Relaxed structures: amorphous Mo65Ni35

A learned potential made each cell by melting and quenching, and DFT then relaxed it at 0 K.

A cell of the glass, with its volume free (Mo65Ni35), relaxed in r2SCAN:
100
Lattice="11.1956 0 0 0 11.1956 0 0 0 11.1956" pbc="T T T"
Mo 11.005 4.215 0.074
Mo 8.855 2.407 0.161
Mo 1.408 6.255 0.178
Ni 4.569 9.136 0.35
Mo 8.063 4.94 0.366
Mo 6.477 7.314 0.407
Mo 2.168 8.8 0.431
Mo 10.741 8.646 0.603
Mo 3.502 4.364 0.889
Mo 4.991 0.468 0.971
Mo 6.215 2.892 0.982
Ni 10.189 6.397 1.278
Ni 7.556 0.444 1.436
Mo 2.626 1.428 1.507
Ni 3.69 7.075 1.608
Mo 0.018 1.636 1.664
Mo 8.174 8.744 1.671
Ni 5.65 5.351 1.77
Ni 9.904 10.731 1.808
Mo 1.34 3.684 2.238
Ni 9.77 4.082 2.25
Ni 1.126 10.4 2.24
Ni 1.333 7.76 2.535
Ni 3.404 9.439 2.497
Ni 7.433 3.985 2.733
Mo 5.979 10.069 2.717
Mo 8.3 6.389 2.803
Mo 8.82 1.938 2.93
Ni 2.602 5.648 3.047
Mo 5.578 7.612 3.075
Mo 4.126 3.402 3.293
Mo 10.357 8.584 3.326
Mo 6.198 1.706 3.361
Mo 11.161 5.651 3.528
Mo 3.861 0.399 3.667
Mo 8.256 10.712 3.761
Ni 3.264 7.632 4.037
Mo 10.715 0.159 4.116
Mo 6.404 5.542 4.247
Mo 1.784 1.557 4.314
Mo 10.899 2.89 4.543
Ni 1.935 4.106 4.745
Mo 1.794 9.816 4.66
Mo 7.403 8.606 4.78
Ni 4.502 9.435 4.791
Mo 8.729 4.207 4.967
Mo 4.085 5.435 5.205
Mo 1.172 7.067 5.203
Mo 9.348 6.751 5.274
Mo 5.913 0.236 5.412
Ni 6.227 3.236 5.422
Mo 8.433 1.711 5.639
Ni 5.504 7.444 5.744
Mo 3.828 2.562 5.847
Mo 10.295 9.155 5.833
Ni 11.194 4.932 6.064
Ni 6.845 5.636 6.624
Mo 3.121 8.048 6.566
Mo 8.203 10.574 6.571
Mo 3.185 11.103 6.568
Mo 11.091 0.51 6.654
Mo 1.411 2.627 7.026
Mo 2.39 5.18 6.988
Ni 10.1 3.041 7.132
Mo 5.464 9.582 7.132
Ni 7.668 3.495 7.323
Ni 1.196 9.499 7.31
Mo 9.205 5.46 7.504
Mo 11.112 7.216 7.569
Mo 7.896 8.041 7.601
Mo 5.99 1.436 7.708
Mo 5.2 3.995 7.798
Mo 4.775 6.598 7.981
Ni 3.438 1.861 8.296
Mo 8.6 1.402 8.458
Ni 1.603 0.309 8.595
Mo 10.1 9.883 8.58
Mo 0.493 4.692 8.746
Ni 2.176 6.842 8.828
Ni 7.384 10.342 8.847
Mo 3.187 9.133 9.012
Mo 7.27 6.111 9.299
Mo 4.977 10.869 9.346
Mo 10.806 1.84 9.397
Ni 9.23 3.974 9.393
Ni 5.857 8.457 9.443
Mo 3.013 4.524 9.482
Ni 6.967 3.252 9.603
Ni 0.734 8.569 9.566
Mo 9.952 6.645 9.885
Ni 8.382 8.493 10.171
Ni 6.85 1.036 10.356
Mo 1.788 2.32 10.371
Mo 4.545 2.33 10.396
Ni 5.478 4.822 10.516
Mo 4.102 6.852 10.451
Mo 9.053 10.946 10.699
Ni 2.979 11.166 10.654
Mo 0.497 10.98 10.895
Ni 6.706 9.955 11.179

A cell of the glass, with its volume free (Mo65Ni35), relaxed in r2SCAN:
100
Lattice="11.1985 0 0 0 11.1985 0 0 0 11.1985" pbc="T T T"
Mo 2.402 7.441 0.019
Mo 2.543 9.944 0.343
Mo 5.339 10.53 0.445
Ni 4.336 5.383 0.502
Mo 6.728 6.379 0.546
Mo 7.509 9.031 0.52
Mo 3.104 1.147 0.938
Mo 10.284 9.513 0.948
Mo 0.009 6.834 1.013
Mo 10.193 1.764 1.099
Mo 7.957 0.412 1.214
Mo 4.712 8.053 1.174
Mo 9.048 4.394 1.511
Mo 6.287 3.786 1.577
Mo 3.372 3.545 1.83
Mo 0.676 4.477 1.875
Ni 8.798 7.132 1.856
Ni 1.206 2.176 2.329
Mo 5.663 1.281 2.427
Mo 2.815 6.033 2.524
Mo 1.118 10.848 2.471
Ni 3.788 10.431 2.588
Ni 5.196 5.771 2.67
Mo 2.019 8.445 2.744
Ni 6.14 9.958 2.742
Ni 8.157 2.349 2.916
Ni 6.676 7.581 2.874
Mo 8.465 9.404 3.127
Ni 10.098 5.787 3.245
Mo 10.738 8.369 3.248
Mo 9.934 0.367 3.369
Mo 7.565 4.992 3.461
Mo 3.323 1.604 3.613
Ni 10.425 3.12 3.553
Mo 4.397 8.32 3.942
Ni 4.16 4.122 4.146
Ni 1.004 6.06 4.081
Ni 1.677 3.8 4.351
Mo 6.145 2.88 4.535
Mo 7.621 0.305 4.652
Mo 0.858 1.424 4.656
Mo 8.345 7.093 4.794
Mo 5.129 11.112 4.864
Ni 6.626 8.977 4.998
Mo 2.747 10.556 5.016
Mo 5.707 6.376 5.071
Mo 0.342 9.819 5.282
Mo 10.018 4.741 5.424
Ni 10.66 7.244 5.437
Mo 8.607 2.585 5.545
Mo 1.987 7.826 5.462
Mo 3.215 5.659 5.757
Ni 10.086 0.488 5.906
Mo 3.159 2.406 6.094
Mo 9.042 9.286 6.187
Mo 7.471 5.034 6.358
Ni 5.123 4.049 6.539
Ni 6.194 1.537 6.637
Mo 11.12 2.729 6.705
Mo 4.503 8.504 6.65
Mo 0.816 5.495 6.765
Ni 1.415 0.59 6.935
Ni 7.079 7.621 6.968
Mo 6.616 10.181 7.188
Ni 2.066 9.519 7.326
Mo 4.082 11.144 7.411
Ni 9.359 6.607 7.459
Ni 0.074 8.142 7.462
Ni 5.1 6.242 7.632
Mo 8.564 0.937 7.8
Mo 10.831 10.539 8.084
Mo 9.425 4.128 8.213
Mo 2.5 7.233 8.25
Mo 7.118 3.153 8.311
Mo 4.655 2.421 8.386
Mo 3.234 4.733 8.371
Mo 2.211 2.016 8.783
Ni 0.797 3.952 8.803
Mo 8.786 8.885 8.826
Mo 7.209 6.004 8.907
Ni 1.946 10.914 9.24
Mo 10.812 1.687 9.277
Mo 0.161 6.379 9.307
Mo 3.886 9.256 9.369
Mo 6.703 0.137 9.536
Mo 6.355 8.419 9.474
Ni 5.453 4.498 9.735
Ni 4.041 0.608 9.929
Ni 4.521 6.751 9.868
Mo 0.583 8.882 9.91
Ni 8.496 2.03 10.285
Ni 9.34 10.926 10.251
Mo 9.112 6.697 10.485
Ni 3.63 3.12 10.561
Ni 7.752 4.247 10.583
Mo 10.394 4.118 10.72
Mo 1.977 4.976 10.839
Mo 5.924 2.119 10.903
Ni 0.512 0.188 11.095
Ni 1.255 2.629 11.109

A cell of the glass, with its volume free (Mo65Ni35), relaxed in r2SCAN:
100
Lattice="11.2054 0 0 0 11.2054 0 0 0 11.2054" pbc="T T T"
Ni 7.78 3.595 0.03
Ni 5.273 4.423 0.14
Ni 1.307 7.379 0.237
Mo 9.479 9.858 0.156
Ni 11.127 0.5 0.278
Ni 6.801 10.041 0.277
Mo 3.496 9.191 0.44
Mo 1.508 2.764 0.577
Ni 6.592 1.392 0.699
Mo 2.405 0.278 1.045
Mo 7.261 6.121 1.011
Mo 10.107 7.38 0.975
Ni 10.442 2.886 1.093
Mo 9.434 4.981 1.583
Ni 4.331 1.695 1.733
Ni 7.81 8.469 1.72
Mo 0.852 9.501 1.736
Mo 3.463 4.004 1.786
Ni 6.156 3.327 2
Mo 3.194 6.929 1.986
Mo 5.22 10.619 2.084
Mo 8.209 11.154 2.107
Ni 8.31 2.463 2.169
Mo 0.81 5.154 2.174
Ni 5.419 8.289 2.311
Mo 10.525 0.903 2.64
Mo 5.286 5.607 2.611
Ni 3.12 9.369 2.995
Mo 9.832 9.11 3.104
Mo 1.515 2.559 3.172
Ni 7.582 4.676 3.426
Mo 6.287 1.142 3.53
Mo 1.147 7.359 3.457
Mo 10.003 3.575 3.648
Mo 9.713 6.504 3.803
Mo 3.593 0.519 3.941
Mo 7.065 7.218 3.872
Ni 7.375 9.804 3.882
Mo 4.56 3.145 3.991
Mo 1.139 10.938 4.057
Mo 2.876 5.063 4.325
Mo 4.142 7.495 4.526
Mo 8.459 1.785 4.746
Ni 5.582 5.359 5.034
Mo 5.299 9.812 5.119
Mo 9.742 10.878 5.121
Ni 11.08 1.84 5.192
Mo 0.332 4.565 5.245
Ni 2.577 9.239 5.335
Ni 6.678 3.276 5.362
Mo 0.098 8.889 5.419
Mo 2.362 2.223 5.541
Mo 8.304 5.383 5.732
Mo 8.53 8.399 5.722
Ni 5.074 1.386 5.9
Ni 1.809 6.935 5.869
Ni 6.237 7.3 6.247
Mo 7.334 11.144 6.238
Ni 4.361 3.749 6.396
Ni 9.394 3.291 6.484
Ni 3.229 11.135 6.552
Mo 10.68 6.886 6.751
Mo 3.978 6.314 6.913
Mo 2.061 4.561 7.011
Mo 0.77 0.104 7.088
Mo 4.293 8.959 7.346
Ni 7.157 2.12 7.385
Ni 0.455 2.661 7.424
Mo 6.321 4.788 7.421
Mo 1.422 8.839 7.714
Mo 9.525 1.101 7.798
Mo 6.928 9.131 7.761
Mo 9.669 9.544 7.869
Mo 3.192 2.172 7.993
Mo 8.221 6.635 8.017
Mo 10.516 4.918 8.141
Mo 5.188 0.409 8.198
Ni 8.292 3.727 8.732
Ni 5.686 7.089 8.663
Mo 1.393 6.278 8.804
Mo 4.251 4.798 9.03
Mo 2.991 10.7 9.292
Mo 7.55 11.052 9.31
Ni 1.631 3.743 9.385
Mo 1.076 1.189 9.484
Mo 10.441 7.598 9.541
Mo 3.286 7.748 9.47
Mo 6.093 2.583 9.561
Ni 5.346 9.323 9.724
Mo 10.381 3.009 9.817
Ni 6.77 5.332 9.824
Mo 7.79 8.034 10.192
Mo 0.855 9.566 10.199
Ni 9.041 5.568 10.299
Mo 3.739 2.387 10.492
Ni 4.827 0.192 10.896
Mo 8.835 1.302 10.851
Ni 0.144 5.167 10.857
Mo 2.704 5.338 11.055
Mo 5.158 7.027 11.156

A cell of the glass, with its volume free (Mo65Ni35), relaxed in r2SCAN:
100
Lattice="11.1913 0 0 0 11.1913 0 0 0 11.1913" pbc="T T T"
Mo 7.209 5.765 0.058
Mo 7.446 8.337 0.28
Ni 10.5 0.406 0.409
Mo 2.249 3.013 0.375
Ni 0.595 8.087 0.35
Ni 5.038 7.015 0.759
Mo 3.631 0.048 0.924
Ni 9.801 9.324 0.997
Mo 4.612 2.518 1.247
Ni 8.192 0.078 1.323
Mo 2.964 5.454 1.371
Mo 7.338 2.551 1.477
Mo 9.618 6.853 1.501
Ni 3.005 8.172 1.451
Mo 1.234 10.1 1.642
Mo 5.612 9.197 1.843
Mo 5.55 4.801 1.949
Mo 0.279 4.289 1.955
Ni 5.98 0.5 2.098
Mo 9.799 2.137 2.066
Ni 1.059 6.881 2.281
Mo 1.2 1.486 2.352
Mo 8.276 4.72 2.513
Ni 6.902 6.961 2.462
Ni 10.222 10.899 2.759
Mo 8.075 9.359 3.04
Ni 10.602 8.46 3.132
Mo 3.718 0.75 3.421
Mo 3.266 3.688 3.357
Mo 4.318 6.751 3.358
Mo 3.677 9.404 3.501
Ni 10.549 5.838 3.673
Mo 6.091 2.579 3.752
Mo 8.058 0.832 3.972
Ni 5.833 10.582 4.166
Mo 1.197 10.674 4.228
Mo 0.479 3.447 4.276
Mo 1.863 5.624 4.295
Mo 8.524 6.909 4.374
Mo 1.574 8.202 4.354
Ni 10.57 1.3 4.522
Mo 9.02 3.551 4.563
Mo 6.275 5.092 4.617
Mo 6.101 8.159 4.657
Ni 2.141 1.751 4.998
Mo 9.994 9.933 5.093
Ni 10.696 7.556 5.485
Mo 4.544 2.727 5.68
Ni 7.648 9.868 5.679
Mo 3.92 5.163 5.9
Ni 10.748 5.179 5.973
Mo 3.603 7.74 5.983
Mo 3.52 10.401 6.024
Ni 7.185 2.841 6.135
Mo 5.996 0.586 6.168
Mo 8.941 0.84 6.448
Ni 8.29 5.17 6.364
Mo 1.769 3.709 6.595
Ni 8.325 7.698 6.596
Mo 0.685 0.474 6.687
Mo 10.543 2.841 6.885
Ni 1.539 6.303 6.883
Mo 6.056 6.831 6.96
Mo 1.132 9.095 6.954
Ni 5.73 9.308 7.035
Ni 3.196 1.431 7.243
Ni 10.302 6.929 7.649
Mo 6.053 4.45 7.717
Mo 9.733 9.508 7.661
Ni 3.821 3.562 8.139
Ni 5.81 2.004 8.151
Ni 3.674 6.07 8.189
Mo 7.339 11.04 8.234
Mo 8.527 2.942 8.404
Mo 3.733 8.606 8.406
Ni 4.764 11.034 8.427
Ni 1.409 2.26 8.744
Mo 10.772 4.81 8.66
Mo 8.133 5.805 8.744
Mo 2.217 10.808 8.688
Ni 7.447 8.542 8.754
Mo 10.336 0.824 8.942
Mo 1.144 7.531 9.057
Mo 2.038 4.696 9.384
Mo 5.637 7.004 9.489
Mo 3.864 1.727 9.8
Mo 0.037 9.787 9.778
Mo 9.62 7.446 10.111
Mo 6.573 3.342 10.235
Mo 8.598 10.343 10.252
Mo 4.489 4.724 10.463
Ni 3.093 6.974 10.483
Mo 4.963 9.433 10.504
Mo 6.151 0.683 10.669
Ni 8.64 1.734 10.68
Mo 11.079 2.788 10.691
Ni 2.44 9.371 10.662
Ni 1.5 0.649 10.796
Mo 9.245 4.364 11.022
Mo 0.582 5.693 11.118

A cell of the glass, with its volume free (Mo65Ni35), relaxed in r2SCAN:
100
Lattice="11.1996 0 0 0 11.1996 0 0 0 11.1996" pbc="T T T"
Mo 11.097 1.565 0.071
Mo 1.577 3.849 0.108
Mo 9.771 3.951 0.068
Mo 7.672 5.769 0.212
Mo 8.001 8.489 0.192
Ni 2.295 1.483 0.275
Ni 5.653 7.133 0.29
Mo 3.572 8.608 0.44
Mo 1.542 10.17 0.403
Mo 3.435 5.599 0.589
Mo 7.308 11.127 0.878
Mo 10.838 8.593 1.055
Mo 4.297 0.055 1.174
Mo 0.213 5.745 1.154
Ni 5.88 1.926 1.396
Ni 8.731 2 1.504
Ni 5.613 4.629 1.592
Ni 9.328 6.757 1.769
Ni 1.873 7.478 1.831
Mo 3.535 2.787 2
Mo 6.072 9.242 2.049
Mo 10.291 0.112 2.315
Mo 0.039 3.064 2.288
Ni 7.084 7.052 2.35
Ni 1.819 0.61 2.46
Mo 8.48 4.456 2.576
Mo 4.478 6.916 2.59
Ni 2.041 4.953 2.704
Mo 8.957 9.176 2.85
Mo 3.054 9.529 2.945
Ni 7.849 0.414 3.25
Ni 11.051 7.538 3.293
Mo 6.582 2.871 3.423
Mo 5.229 0.118 3.508
Mo 4.168 4.398 3.99
Mo 10.894 5 3.977
Mo 9.265 2.36 4.07
Mo 2.014 2.746 4.098
Mo 6.398 5.529 4.136
Mo 0.518 9.806 4.057
Ni 0.238 1.174 4.204
Mo 2.324 7.016 4.194
Mo 8.828 6.643 4.276
Mo 4.995 8.559 4.487
Ni 7.233 9.798 4.656
Ni 4.444 2.02 4.848
Mo 2.558 0.135 4.935
Mo 9.475 11.127 5.312
Ni 1.947 4.867 5.382
Mo 6.982 1.41 5.5
Ni 11.159 3.221 5.72
Mo 8.424 4.376 5.715
Mo 0.344 7.15 5.708
Mo 4.413 6.241 5.845
Ni 6.922 7.465 5.761
Ni 5.861 3.73 5.856
Mo 9.431 8.706 5.899
Mo 2.778 8.94 5.976
Mo 5.027 10.697 6.028
Ni 2.713 2.422 6.398
Mo 0.616 1.072 6.709
Ni 10.602 5.135 6.949
Mo 9.062 2.248 7.042
Mo 0.554 9.679 7.082
Ni 5.069 8.199 7.215
Mo 7.23 9.422 7.197
Mo 8.72 6.673 7.328
Ni 6.389 5.714 7.386
Ni 2.798 0.018 7.503
Ni 1.485 4.137 7.518
Mo 2.298 6.697 7.459
Mo 4.778 1.609 7.57
Mo 4.072 4.214 7.564
Ni 7.21 0.542 7.772
Ni 11.087 7.339 8.112
Mo 6.707 3.143 8.175
Mo 9.773 11.039 8.194
Ni 5.104 10.25 8.421
Ni 9.169 8.697 8.668
Mo 8.634 4.62 8.844
Mo 2.644 9.023 8.829
Mo 2.319 2.333 8.944
Mo 10.892 2.614 8.882
Ni 6.966 7.54 9.214
Ni 0.956 0.195 9.297
Mo 4.316 7.193 9.29
Ni 2.839 5.037 9.428
Mo 0.249 5.177 9.377
Ni 0.129 9.12 9.64
Ni 7.655 10.241 9.574
Mo 5.64 5.079 9.734
Mo 8.541 1.593 9.815
Mo 5.977 0.865 9.996
Mo 3.501 11.197 10.001
Mo 9.774 6.918 10.291
Mo 4.401 2.942 10.533
Mo 1.559 7.158 10.451
Ni 5.644 9.458 10.636
Mo 9.786 10.569 11.007
Mo 7.15 3.303 11.079

A cell of the glass, with its volume free (Mo65Ni35), relaxed in r2SCAN:
100
Lattice="11.202 0 0 0 11.202 0 0 0 11.202" pbc="T T T"
Mo 1.523 9.952 0.141
Ni 4.231 1.706 0.253
Mo 10.022 9.455 0.532
Ni 6.566 6.385 0.709
Mo 10.885 0.871 0.765
Mo 7.552 8.839 0.797
Mo 0.246 7.37 1.025
Ni 8.173 4.592 1.063
Mo 6.163 10.911 1.106
Ni 1.275 3.09 1.271
Ni 8.947 6.84 1.297
Mo 6.647 2.238 1.526
Mo 2.24 0.757 1.661
Mo 3.679 9.476 1.658
Ni 8.619 0.209 1.8
Mo 2.225 5.493 1.754
Mo 10.776 4.896 1.898
Mo 9.371 2.634 2.076
Mo 3.884 3.365 2.094
Mo 4.507 6.887 2.157
Ni 4.509 0.714 2.599
Mo 6.093 4.72 2.694
Mo 1.859 8.127 2.732
Ni 7.184 7.387 2.82
Mo 11.173 10.214 2.875
Ni 0.485 1.68 3.246
Mo 8.294 9.626 3.313
Mo 10.052 7.692 3.422
Mo 5.588 9.326 3.418
Ni 6.929 0.675 3.506
Mo 8.578 5.496 3.468
Ni 1.496 3.806 3.563
Ni 7.731 3.117 3.914
Ni 0.877 6.113 3.891
Mo 2.492 10.521 3.881
Mo 9.51 0.893 4.122
Ni 2.851 1.861 4.165
Mo 5.281 2.497 4.203
Mo 3.526 5.015 4.223
Mo 10.318 3.888 4.444
Mo 5.725 6.487 4.605
Ni 3.226 7.577 4.674
Mo 4.742 11.158 5.05
Ni 0.584 0.022 5.131
Mo 0.721 8.381 5.168
Mo 8.016 7.678 5.412
Ni 10.238 6.214 5.647
Mo 0.864 2.424 5.722
Mo 9.644 9.874 5.687
Mo 7.134 10.677 5.664
Ni 8.105 4.902 5.822
Mo 5.78 4.198 5.919
Mo 8.248 2.204 6.118
Mo 1.442 5.222 6.072
Mo 5.148 8.495 6.092
Ni 2.901 9.523 6.305
Ni 2.824 0.747 6.432
Mo 3.226 3.4 6.439
Ni 3.923 6.148 6.508
Ni 10.261 0.859 6.768
Mo 5.547 1.809 6.97
Mo 10.212 3.808 7.001
Ni 0.715 10.077 7.142
Ni 1.933 7.562 7.249
Mo 10.429 8.144 7.415
Mo 7.198 8.791 7.532
Mo 6.169 6.121 7.628
Mo 8.696 6.297 7.824
Mo 4.897 10.69 7.773
Ni 1.102 1.241 7.927
Mo 7.92 0.341 8.022
Ni 0.184 5.906 8.12
Mo 7.517 3.47 8.201
Ni 1.207 3.556 8.436
Ni 4.917 3.887 8.543
Mo 2.786 5.56 8.613
Mo 4.162 8.222 8.654
Ni 2.405 10.412 8.685
Mo 3.497 1.792 8.772
Mo 9.951 1.96 8.985
Ni 9.765 4.468 9.33
Mo 10.975 10.82 9.281
Mo 9.03 9.168 9.357
Mo 0.982 8.079 9.492
Ni 7.1 7.537 9.73
Mo 6.39 9.948 9.748
Mo 6.066 1.533 9.754
Ni 7.568 5.258 9.94
Mo 4.934 6.15 10.002
Mo 9.815 6.781 10.229
Mo 1.57 1.588 10.384
Mo 0.826 5.122 10.531
Mo 3.947 10.698 10.49
Ni 8.187 2.976 10.598
Mo 8.46 0.528 10.654
Mo 3.149 3.973 10.674
Ni 10.539 3.213 11.11
Mo 5.771 3.933 11.085
Mo 2.779 7.274 11.081
Ni 5.175 8.354 11.19
